Relaxed structures: Pbam Pb3O4(100) on Ia-3 Lu2O3(100)

3 cells of Pb3O4(100) on 1 of Lu2O3(100), with [010] along [001]; the film is strained by +3.6% and −0.8% in the plane and −0.6% along its normal. The learned potential PET-MAD placed the film on the substrate, for up to three pairs of terminations. DFT then relaxed up to 6 Å on each side of the interface, with the rest of the substrate held and the rest of the film rigid, and the same atoms of each slab alone.

The interface (64 Lu, 180 O and 63 Pb atoms), relaxed in r2SCAN+rVV10:
307
Lattice="10.2395 0 0 0 10.2395 0 0 0 60.48" pbc="T T F"
O 8.641 6.395 7.471
Lu 4.771 7.437 8.677
Lu 9.754 7.615 8.679
Lu 7.916 5.096 8.928
Lu 2.535 0.127 9.014
O 1.357 8.552 9.409
O 3.85 1.578 9.648
O 6.37 6.756 9.627
O 9.248 3.618 9.686
O 3.634 6.191 9.735
O 4.071 9.027 9.772
O 8.786 9.011 9.762
O 6.956 0.855 9.899
O 6.459 3.995 10.116
O 1.242 1.13 10.208
O 9.104 6.34 10.243
Lu 5.287 0.431 10.902
Lu 7.758 2.461 10.861
Lu 5.215 5.334 11.09
Lu 2.547 7.615 11.076
Lu 7.63 7.798 11.116
Lu 10.178 9.929 11.081
Lu 2.668 2.428 11.173
Lu 10.121 4.731 11.227
O 4.031 3.875 12.134
O 1.131 6.339 12.082
O 6.14 9.032 12.129
O 9.194 1.216 12.166
O 6.685 6.244 12.449
O 1.57 9.105 12.389
O 3.576 1.097 12.465
O 6.373 1.624 12.536
O 1.256 3.55 12.46
O 8.688 4.011 12.51
O 3.877 6.683 12.552
O 8.98 8.693 12.601
Lu 7.64 0.053 13.331
Lu 2.584 5.116 13.342
Lu 4.822 2.536 13.682
Lu 9.899 2.548 13.69
Lu 0.331 7.689 13.674
Lu 5.445 7.681 13.673
Lu 7.667 5.125 14.029
Lu 2.564 10.225 14.009
O 1.23 1.562 14.815
O 6.349 3.558 14.815
O 9.01 6.682 14.815
O 3.89 8.678 14.815
O 8.678 1.11 14.935
O 3.558 4.01 14.935
O 1.562 6.229 14.935
O 6.682 9.13 14.935
O 4.01 1.23 15.267
O 9.13 3.89 15.267
O 6.229 6.349 15.267
O 1.11 9.01 15.267
Lu 0 0.339 16.265
Lu 2.56 2.56 16.265
Lu 7.68 2.56 16.265
Lu 5.12 4.78 16.265
Lu 0 5.459 16.265
Lu 2.56 7.68 16.265
Lu 7.68 7.68 16.265
Lu 5.12 9.9 16.265
O 6.229 1.23 17.263
O 1.11 3.89 17.263
O 4.01 6.349 17.263
O 9.13 9.01 17.263
O 1.562 1.11 17.595
O 6.682 4.01 17.595
O 8.678 6.229 17.595
O 3.558 9.13 17.595
O 9.01 1.562 17.715
O 3.89 3.558 17.715
O 1.23 6.682 17.715
O 6.349 8.678 17.715
Lu 7.68 0 18.485
Lu 2.56 5.12 18.485
Lu 0.339 2.56 18.825
Lu 5.459 2.56 18.825
Lu 4.78 7.68 18.825
Lu 9.9 7.68 18.825
Lu 2.56 0 19.164
Lu 7.68 5.12 19.164
O 3.89 1.562 19.934
O 9.01 3.558 19.934
O 6.349 6.682 19.934
O 1.23 8.678 19.934
O 6.682 1.11 20.055
O 1.562 4.01 20.055
O 3.558 6.229 20.055
O 8.678 9.13 20.055
O 1.11 1.23 20.387
O 6.229 3.89 20.387
O 9.13 6.349 20.387
O 4.01 9.01 20.387
Lu 5.12 0.339 21.385
Lu 2.56 2.56 21.385
Lu 7.68 2.56 21.385
Lu 0 4.78 21.385
Lu 5.12 5.459 21.385
Lu 2.56 7.68 21.385
Lu 7.68 7.68 21.385
Lu 0 9.9 21.385
O 9.13 1.23 22.383
O 4.01 3.89 22.383
O 1.11 6.349 22.383
O 6.229 9.01 22.383
O 3.558 1.11 22.715
O 8.678 4.01 22.715
O 6.682 6.229 22.715
O 1.562 9.13 22.715
O 6.349 1.562 22.835
O 1.23 3.558 22.835
O 3.89 6.682 22.835
O 9.01 8.678 22.835
Lu 7.679 0.019 23.601
Lu 2.57 5.117 23.588
Lu 4.791 2.562 23.925
Lu 5.43 7.694 23.94
Lu 9.899 2.56 23.959
Lu 0.348 7.705 23.958
Lu 7.698 5.148 24.299
Lu 2.575 10.203 24.296
O 1.23 1.526 25.045
O 6.373 3.584 24.994
O 3.551 3.979 25.13
O 1.59 6.26 25.144
O 3.882 8.654 25.117
O 6.656 9.159 25.15
O 8.671 1.127 25.197
O 9.031 6.702 25.213
O 4.05 1.212 25.467
O 9.159 3.922 25.54
O 6.245 6.384 25.464
O 1.091 9.015 25.505
Lu 2.619 2.496 26.426
Lu 0.167 5.525 26.434
Lu 10.232 0.302 26.522
Lu 7.653 2.636 26.5
Lu 5.103 4.854 26.456
Lu 7.57 7.83 26.464
Lu 5.058 9.878 26.588
Lu 2.551 7.694 26.673
O 1.199 3.908 27.371
O 3.848 6.214 27.404
O 8.986 9.107 27.442
O 6.198 1.283 27.624
O 6.654 4.082 27.737
O 3.411 9.323 27.803
O 1.503 1.202 27.898
O 3.866 3.478 27.86
O 6.335 8.733 27.87
O 8.945 1.67 28.025
O 1.194 6.565 27.978
Lu 7.594 10.197 28.573
Lu 2.614 5.069 28.67
Lu 0.404 2.642 28.773
Lu 5.488 2.846 28.958
Pb 2.863 9.953 29.73
O 1.485 3.821 30.159
O 4.451 1.378 30.385
O 4.301 4.454 30.488
O 6.936 2.907 30.683
O 6.997 6.38 30.725
O 7.133 9.894 30.663
O 4.143 8.25 30.802
Pb 2.922 2.954 31.638
Pb 9.144 6.367 31.577
Pb 6.086 8.152 31.593
Pb 6.028 4.712 31.744
Pb 9.145 2.946 31.762
Pb 9.306 9.804 31.829
Pb 6.047 1.25 31.876
Pb 2.98 6.742 31.929
O 8.094 8.094 32.64
O 8.066 4.666 32.687
O 8.09 1.236 32.802
O 5.056 6.404 32.802
O 5.345 3.015 32.982
O 5.509 9.774 32.995
O 0 2.905 33.91
O 10.221 6.324 33.939
O 2.786 7.931 33.988
O 10.228 9.72 33.964
O 2.816 1.185 34.093
O 2.819 4.619 34.058
Pb 4.016 9.697 34.923
Pb 0.884 4.599 35.037
Pb 8.003 6.306 35.005
Pb 0.891 1.189 35.071
Pb 4.02 2.879 35.094
Pb 7.944 2.887 35.066
Pb 0.879 8.01 35.082
Pb 7.926 9.715 35.054
Pb 4.037 6.274 35.191
O 9.178 1.184 36.064
O 9.178 4.597 36.064
O 9.178 8.01 36.064
O 1.782 2.888 36.175
O 1.782 6.301 36.175
O 1.782 9.714 36.175
O 6.895 2.886 37.322
O 6.895 6.3 37.322
O 6.895 9.713 37.322
O 4.055 1.182 37.436
O 4.055 4.595 37.436
O 4.055 8.008 37.436
Pb 6.003 1.179 38.436
Pb 9.166 2.879 38.407
Pb 6.003 4.592 38.436
Pb 9.166 6.293 38.407
Pb 6.003 8.005 38.436
Pb 9.166 9.706 38.407
Pb 2.841 2.89 38.482
Pb 2.841 6.303 38.482
Pb 2.841 9.716 38.482
O 7.946 1.176 39.443
O 7.946 4.589 39.443
O 7.946 8.003 39.443
O 5.107 2.885 39.555
O 5.107 6.298 39.555
O 5.107 9.711 39.555
O 10.235 2.886 40.706
O 10.235 6.299 40.706
O 10.235 9.712 40.706
O 2.83 1.177 40.817
O 2.83 4.59 40.817
O 2.83 8.004 40.817
Pb 0.886 1.18 41.827
Pb 7.962 2.894 41.787
Pb 0.886 4.593 41.827
Pb 7.962 6.307 41.787
Pb 0.886 8.006 41.827
Pb 7.962 9.72 41.787
Pb 4.045 2.882 41.858
Pb 4.045 6.295 41.858
Pb 4.045 9.708 41.858
O 9.178 1.184 42.829
O 9.178 4.597 42.829
O 9.178 8.01 42.829
O 1.782 2.888 42.939
O 1.782 6.301 42.939
O 1.782 9.714 42.939
O 6.895 2.886 44.086
O 6.895 6.3 44.086
O 6.895 9.713 44.086
O 4.055 1.182 44.201
O 4.055 4.595 44.201
O 4.055 8.008 44.201
Pb 6.003 1.179 45.2
Pb 2.841 2.89 45.246
Pb 9.166 2.879 45.172
Pb 6.003 4.592 45.2
Pb 2.841 6.303 45.246
Pb 9.166 6.293 45.172
Pb 6.003 8.005 45.2
Pb 2.841 9.716 45.246
Pb 9.166 9.706 45.172
O 7.946 1.176 46.208
O 7.946 4.589 46.208
O 7.946 8.003 46.208
O 5.107 2.885 46.319
O 5.107 6.298 46.319
O 5.107 9.711 46.319
O 10.235 2.886 47.47
O 10.235 6.299 47.47
O 10.235 9.712 47.47
O 2.83 1.177 47.581
O 2.83 4.59 47.581
O 2.83 8.004 47.581
Pb 0.882 1.18 48.59
Pb 4.059 2.884 48.59
Pb 7.959 2.892 48.574
Pb 0.882 4.593 48.59
Pb 4.059 6.297 48.59
Pb 7.959 6.305 48.574
Pb 0.882 8.007 48.59
Pb 4.059 9.711 48.59
Pb 7.959 9.719 48.574
O 9.186 1.182 49.598
O 9.186 4.595 49.598
O 9.186 8.008 49.598
O 1.79 2.888 49.705
O 1.79 6.301 49.705
O 1.79 9.714 49.705
O 6.913 2.883 50.85
O 6.913 6.296 50.85
O 6.913 9.709 50.85
O 3.96 1.181 50.905
O 3.96 4.594 50.905
O 3.96 8.007 50.905
Pb 2.845 2.889 51.92
Pb 2.845 6.302 51.92
Pb 2.845 9.715 51.92
Pb 5.935 1.177 52.012
Pb 8.968 2.883 51.985
Pb 5.935 4.59 52.012
Pb 8.968 6.297 51.985
Pb 5.935 8.004 52.012
Pb 8.968 9.71 51.985
O 7.865 1.177 52.927
O 4.972 2.884 52.932
O 7.865 4.59 52.927
O 4.972 6.297 52.932
O 7.865 8.003 52.927
O 4.972 9.71 52.932

The strained slab of Pbam Pb3O4(100) alone (84 O and 63 Pb atoms), relaxed in r2SCAN+rVV10:
147
Lattice="10.2395 0 0 0 10.2395 0 0 0 38.4" pbc="T T F"
Pb 4.71 9.728 7.356
O 6.644 9.729 8.519
O 4.314 1.145 8.769
O 4.315 8.071 8.768
O 7.037 2.891 8.9
O 7.038 6.326 8.899
O 4.11 4.608 8.983
Pb 3.083 2.717 9.828
Pb 9.159 2.935 9.795
Pb 6.044 4.609 9.809
Pb 9.159 6.282 9.795
Pb 3.084 6.499 9.828
Pb 6.141 1.165 9.901
Pb 6.142 8.052 9.9
Pb 9.499 9.73 9.972
O 8.195 1.126 10.751
O 8.196 8.093 10.75
O 8.027 4.609 10.889
O 5.102 2.831 10.967
O 5.103 6.387 10.967
O 5.658 9.728 11.203
O 10.221 2.902 12.08
O 10.221 6.322 12.08
O 0.036 9.731 12.068
O 2.816 1.256 12.168
O 2.834 4.611 12.178
O 2.817 7.967 12.169
Pb 4.029 9.731 13.03
Pb 0.917 1.21 13.208
Pb 8.004 2.909 13.174
Pb 0.912 4.612 13.16
Pb 8.004 6.319 13.174
Pb 0.917 8.014 13.208
Pb 7.944 9.734 13.194
Pb 4.049 2.908 13.253
Pb 4.049 6.314 13.253
O 9.199 1.201 14.193
O 9.199 4.614 14.193
O 9.199 8.027 14.193
O 1.803 2.905 14.303
O 1.803 6.318 14.303
O 1.803 9.731 14.303
O 6.916 2.904 15.45
O 6.916 6.317 15.45
O 6.916 9.73 15.45
O 4.076 1.199 15.564
O 4.076 4.612 15.564
O 4.076 8.025 15.564
Pb 9.187 2.897 16.535
Pb 9.187 6.31 16.535
Pb 9.187 9.723 16.535
Pb 6.023 1.196 16.564
Pb 2.861 2.907 16.61
Pb 6.023 4.609 16.564
Pb 2.861 6.32 16.61
Pb 6.023 8.023 16.564
Pb 2.861 9.733 16.61
O 7.967 1.194 17.572
O 7.967 4.607 17.572
O 7.967 8.02 17.572
O 5.127 2.902 17.683
O 5.127 6.315 17.683
O 5.127 9.728 17.683
O 0.016 2.903 18.834
O 0.016 6.316 18.834
O 0.016 9.729 18.834
O 2.851 1.195 18.945
O 2.851 4.608 18.945
O 2.851 8.021 18.945
Pb 7.982 2.911 19.915
Pb 7.982 6.324 19.915
Pb 7.982 9.737 19.915
Pb 0.906 1.197 19.955
Pb 4.066 2.899 19.986
Pb 0.906 4.611 19.955
Pb 4.066 6.312 19.986
Pb 0.906 8.024 19.955
Pb 4.066 9.725 19.986
O 9.199 1.201 20.957
O 9.199 4.614 20.957
O 9.199 8.027 20.957
O 1.803 2.905 21.067
O 1.803 6.318 21.067
O 1.803 9.731 21.067
O 6.916 2.904 22.214
O 6.916 6.317 22.214
O 6.916 9.73 22.214
O 4.076 1.199 22.329
O 4.076 4.612 22.329
O 4.076 8.025 22.329
Pb 6.023 1.196 23.328
Pb 9.187 2.897 23.3
Pb 6.023 4.609 23.328
Pb 9.187 6.31 23.3
Pb 6.023 8.023 23.328
Pb 9.187 9.723 23.3
Pb 2.861 2.907 23.374
Pb 2.861 6.32 23.374
Pb 2.861 9.733 23.374
O 7.967 1.194 24.336
O 7.967 4.607 24.336
O 7.967 8.02 24.336
O 5.127 2.902 24.447
O 5.127 6.315 24.447
O 5.127 9.728 24.447
O 0.016 2.903 25.598
O 0.016 6.316 25.598
O 0.016 9.729 25.598
O 2.851 1.195 25.71
O 2.851 4.608 25.71
O 2.851 8.021 25.71
Pb 0.903 1.198 26.718
Pb 4.079 2.901 26.718
Pb 7.979 2.909 26.702
Pb 0.903 4.611 26.718
Pb 4.079 6.315 26.718
Pb 7.979 6.323 26.702
Pb 0.903 8.024 26.718
Pb 4.079 9.728 26.718
Pb 7.979 9.736 26.702
O 9.206 1.199 27.726
O 9.206 4.612 27.726
O 9.206 8.025 27.726
O 1.811 2.905 27.833
O 1.811 6.318 27.833
O 1.811 9.732 27.833
O 3.98 1.198 29.033
O 6.934 2.9 28.978
O 3.98 4.611 29.033
O 6.934 6.313 28.978
O 3.98 8.024 29.033
O 6.934 9.726 28.978
Pb 2.865 2.906 30.048
Pb 2.865 6.32 30.048
Pb 2.865 9.733 30.048
Pb 5.955 1.194 30.14
Pb 8.989 2.901 30.113
Pb 5.955 4.608 30.14
Pb 8.989 6.314 30.113
Pb 5.955 8.021 30.14
Pb 8.989 9.727 30.113
O 7.885 1.194 31.055
O 4.992 2.901 31.06
O 7.885 4.607 31.055
O 4.992 6.315 31.06
O 7.885 8.02 31.055
O 4.992 9.728 31.06

The interface (64 Lu, 180 O and 63 Pb atoms), relaxed in r2SCAN+rVV10:
307
Lattice="10.2395 0 0 0 10.2395 0 0 0 60.48" pbc="T T F"
O 6.517 3.846 7.331
O 8.832 6.405 7.328
Lu 7.676 5.127 8.47
Lu 5.659 2.553 8.564
Lu 9.704 7.688 8.566
Lu 2.559 0.004 8.957
O 3.798 1.747 9.352
O 1.325 8.504 9.351
O 6.686 1.093 9.64
O 9.054 3.707 9.624
O 6.299 6.54 9.621
O 8.674 9.147 9.638
O 1.27 1.055 10.131
O 3.849 9.192 10.132
O 6.228 3.75 10.169
O 9.127 6.491 10.167
Lu 7.818 2.479 10.863
Lu 7.538 7.766 10.861
Lu 5.226 0.359 10.972
Lu 10.132 9.886 10.972
Lu 2.593 2.447 11.057
Lu 9.99 4.841 11.089
Lu 5.369 5.402 11.089
Lu 2.527 7.798 11.058
O 3.978 3.891 12.009
O 1.143 6.353 12.008
O 9.189 1.201 12.054
O 6.17 9.043 12.055
O 3.575 1.12 12.337
O 1.203 3.571 12.305
O 3.92 6.671 12.303
O 1.545 9.122 12.337
O 8.62 3.979 12.419
O 6.742 6.266 12.417
O 6.389 1.565 12.484
O 8.974 8.679 12.484
Lu 2.561 5.123 13.195
Lu 7.679 0.001 13.266
Lu 4.814 2.562 13.575
Lu 9.9 2.554 13.583
Lu 0.304 7.681 13.576
Lu 5.458 7.688 13.582
Lu 2.559 0 13.93
Lu 7.678 5.121 13.97
O 1.23 1.562 14.718
O 6.349 3.558 14.718
O 9.01 6.682 14.718
O 3.89 8.678 14.718
O 8.678 1.11 14.838
O 3.558 4.01 14.838
O 1.562 6.229 14.838
O 6.682 9.13 14.838
O 4.01 1.23 15.17
O 9.13 3.89 15.17
O 6.229 6.349 15.17
O 1.11 9.01 15.17
Lu 0 0.339 16.168
Lu 2.56 2.56 16.168
Lu 7.68 2.56 16.168
Lu 5.12 4.78 16.168
Lu 0 5.459 16.168
Lu 2.56 7.68 16.168
Lu 7.68 7.68 16.168
Lu 5.12 9.9 16.168
O 6.229 1.23 17.166
O 1.11 3.89 17.166
O 4.01 6.349 17.166
O 9.13 9.01 17.166
O 1.562 1.11 17.498
O 6.682 4.01 17.498
O 8.678 6.229 17.498
O 3.558 9.13 17.498
O 9.01 1.562 17.619
O 3.89 3.558 17.619
O 1.23 6.682 17.619
O 6.349 8.678 17.619
Lu 7.68 0 18.389
Lu 2.56 5.12 18.389
Lu 0.339 2.56 18.728
Lu 5.459 2.56 18.728
Lu 4.78 7.68 18.728
Lu 9.9 7.68 18.728
Lu 2.56 0 19.068
Lu 7.68 5.12 19.068
O 3.89 1.562 19.838
O 9.01 3.558 19.838
O 6.349 6.682 19.838
O 1.23 8.678 19.838
O 6.682 1.11 19.958
O 1.562 4.01 19.958
O 3.558 6.229 19.958
O 8.678 9.13 19.958
O 1.11 1.23 20.29
O 6.229 3.89 20.29
O 9.13 6.349 20.29
O 4.01 9.01 20.29
Lu 5.12 0.339 21.288
Lu 2.56 2.56 21.288
Lu 7.68 2.56 21.288
Lu 0 4.78 21.288
Lu 5.12 5.459 21.288
Lu 2.56 7.68 21.288
Lu 7.68 7.68 21.288
Lu 0 9.9 21.288
O 9.13 1.23 22.286
O 4.01 3.89 22.286
O 1.11 6.349 22.286
O 6.229 9.01 22.286
O 3.558 1.11 22.618
O 8.678 4.01 22.618
O 6.682 6.229 22.618
O 1.562 9.13 22.618
O 6.349 1.562 22.738
O 1.23 3.558 22.738
O 3.89 6.682 22.738
O 9.01 8.678 22.738
Lu 7.678 0 23.483
Lu 2.561 5.116 23.457
Lu 4.782 2.545 23.856
Lu 9.926 2.551 23.863
Lu 0.338 7.686 23.853
Lu 5.443 7.681 23.862
Lu 2.559 0.002 24.187
Lu 7.684 5.116 24.26
O 1.248 1.556 24.945
O 3.87 8.672 24.942
O 3.513 3.983 25.002
O 1.603 6.233 25.025
O 8.695 1.081 25.064
O 6.334 3.574 25.122
O 9.042 6.658 25.139
O 6.677 9.138 25.063
O 4.056 1.204 25.369
O 9.112 3.877 25.435
O 6.276 6.367 25.438
O 1.066 9.017 25.363
Lu 4.902 4.838 26.294
Lu 0.22 5.383 26.308
Lu 7.71 2.353 26.373
Lu 7.653 7.869 26.371
Lu 0.033 0.302 26.457
Lu 2.662 2.466 26.49
Lu 2.497 7.774 26.468
Lu 5.079 9.906 26.468
O 6.429 1.028 27.319
O 1.172 3.826 27.341
O 3.93 6.408 27.293
O 9.034 9.084 27.431
O 1.563 1.078 27.679
O 3.973 3.655 27.727
O 3.564 9.111 27.704
O 1.12 6.631 27.807
O 9.022 1.664 27.916
O 6.35 8.523 27.932
Lu 2.616 5.075 28.602
Lu 7.668 10.217 28.713
Lu 0.564 2.333 28.903
Lu 4.571 7.82 28.929
Pb 0.121 7.592 29.858
O 3.634 6.24 30.009
O 1.691 3.784 30.076
O 8.536 8.933 30.448
O 6.962 1.019 30.629
O 0.09 1.221 30.684
O 1.836 8.646 30.709
O 3.529 1.16 30.77
O 5.196 8.512 30.912
Pb 3.466 3.35 31.489
Pb 5.198 0.22 31.839
Pb 1.812 0.29 31.809
Pb 8.693 0.294 31.899
Pb 6.865 3.306 31.869
Pb 0.056 3.6 31.977
Pb 3.297 7.278 32.012
Pb 7.059 7.47 31.993
O 1.78 2.361 32.733
O 8.554 2.19 32.885
O 6.996 9.492 32.925
O 5.42 2.033 32.959
O 3.479 9.678 33.006
O 0.138 9.82 33.009
O 6.966 4.427 34.041
O 0.154 4.462 34.117
O 3.539 4.474 34.086
O 8.59 7.24 34.145
O 5.332 7.26 34.138
O 1.836 7.295 34.268
Pb 3.552 2.26 35.041
Pb 0.094 8.48 35.064
Pb 6.964 2.138 35.183
Pb 0.155 2.162 35.219
Pb 5.258 5.333 35.169
Pb 8.668 5.337 35.204
Pb 1.851 5.356 35.241
Pb 3.551 8.502 35.264
Pb 6.96 8.471 35.33
O 1.849 3.404 36.197
O 5.262 3.404 36.197
O 8.675 3.404 36.197
O 0.139 6.247 36.308
O 3.552 6.247 36.308
O 6.965 6.247 36.308
O 0.138 1.121 37.454
O 3.551 1.121 37.454
O 6.964 1.121 37.454
O 1.846 8.521 37.569
O 5.26 8.521 37.569
O 8.673 8.521 37.569
Pb 0.131 3.392 38.54
Pb 3.544 3.392 38.54
Pb 6.957 3.392 38.54
Pb 1.844 0.229 38.568
Pb 5.257 0.229 38.568
Pb 8.67 0.229 38.568
Pb 0.141 7.306 38.614
Pb 3.555 7.306 38.614
Pb 6.968 7.306 38.614
O 1.841 2.172 39.576
O 5.254 2.172 39.576
O 8.667 2.172 39.576
O 0.136 9.572 39.688
O 3.549 9.572 39.688
O 6.962 9.572 39.688
O 0.137 4.46 40.838
O 3.55 4.46 40.838
O 6.963 4.46 40.838
O 1.842 7.295 40.95
O 5.255 7.295 40.95
O 8.668 7.295 40.95
Pb 0.145 2.187 41.919
Pb 3.558 2.187 41.919
Pb 6.972 2.187 41.919
Pb 1.845 5.351 41.959
Pb 5.258 5.351 41.959
Pb 8.671 5.351 41.959
Pb 0.133 8.511 41.99
Pb 3.547 8.511 41.99
Pb 6.96 8.511 41.99
O 1.849 3.404 42.961
O 5.262 3.404 42.961
O 8.675 3.404 42.961
O 0.139 6.247 43.072
O 3.552 6.247 43.072
O 6.965 6.247 43.072
O 0.138 1.121 44.219
O 3.551 1.121 44.219
O 6.964 1.121 44.219
O 1.846 8.521 44.333
O 5.26 8.521 44.333
O 8.673 8.521 44.333
Pb 1.844 0.229 45.333
Pb 5.257 0.229 45.333
Pb 8.67 0.229 45.333
Pb 0.131 3.392 45.304
Pb 3.544 3.392 45.304
Pb 6.957 3.392 45.304
Pb 0.141 7.306 45.379
Pb 3.555 7.306 45.379
Pb 6.968 7.306 45.379
O 1.841 2.172 46.34
O 5.254 2.172 46.34
O 8.667 2.172 46.34
O 0.136 9.572 46.452
O 3.549 9.572 46.452
O 6.962 9.572 46.452
O 0.137 4.46 47.603
O 3.55 4.46 47.603
O 6.963 4.46 47.603
O 1.842 7.295 47.714
O 5.255 7.295 47.714
O 8.668 7.295 47.714
Pb 0.144 2.185 48.707
Pb 3.557 2.185 48.707
Pb 6.97 2.185 48.707
Pb 1.845 5.347 48.722
Pb 5.258 5.347 48.722
Pb 8.671 5.347 48.722
Pb 0.136 8.524 48.723
Pb 3.549 8.524 48.723
Pb 6.962 8.524 48.723
O 1.847 3.412 49.731
O 5.26 3.412 49.731
O 8.673 3.412 49.731
O 0.14 6.255 49.838
O 3.553 6.255 49.838
O 6.966 6.255 49.838
O 0.134 1.139 50.983
O 3.547 1.139 50.983
O 6.96 1.139 50.983
O 1.845 8.425 51.038
O 5.259 8.425 51.038
O 8.672 8.425 51.038
Pb 1.842 0.16 52.145
Pb 5.255 0.16 52.145
Pb 8.668 0.16 52.145
Pb 0.135 3.194 52.117
Pb 3.548 3.194 52.117
Pb 6.961 3.194 52.117
Pb 0.141 7.31 52.053
Pb 3.554 7.31 52.053
Pb 6.967 7.31 52.053
O 1.841 2.091 53.06
O 5.254 2.091 53.06
O 8.668 2.091 53.06
O 0.136 9.437 53.065
O 3.549 9.437 53.065
O 6.962 9.437 53.065
